Relaxed crystal structures

Ca2Pd6As2P3 (I4/mmm), relaxed in r2SCAN:
{"group": "I4/mmm", "cell": {"a": 4.157, "c": 25.778}, "sites": [["Ca", "4e", 0, 0, 0.1553], ["Pd", "4d", 0, 0.5, 0.25], ["Pd", "8g", 0, 0.5, 0.0534], ["As", "4e", 0, 0, 0.3904], ["P", "2a", 0, 0, 0], ["P", "4e", 0, 0, 0.301]]}

La2Pd4Si3P (P4mm), relaxed in r2SCAN:
{"group": "P4mm", "cell": {"a": 4.262, "c": 9.975}, "sites": [["La", "1a", 0, 0, 0], ["La", "1b", 0.5, 0.5, 0.4932], ["Pd", "2c", 0.5, 0, 0.2447], ["Pd", "2c", 0.5, 0, 0.748], ["Si", "1a", 0, 0, 0.3759], ["Si", "1a", 0, 0, 0.6161], ["Si", "1b", 0.5, 0.5, 0.8718], ["P", "1b", 0.5, 0.5, 0.1057]]}

ZrPd2P2 (I4/mmm), relaxed in r2SCAN:
{"group": "I4/mmm", "cell": {"a": 3.884, "c": 10.217}, "sites": [["Zr", "2a", 0, 0, 0], ["Pd", "4d", 0, 0.5, 0.25], ["P", "4e", 0, 0, 0.394]]}
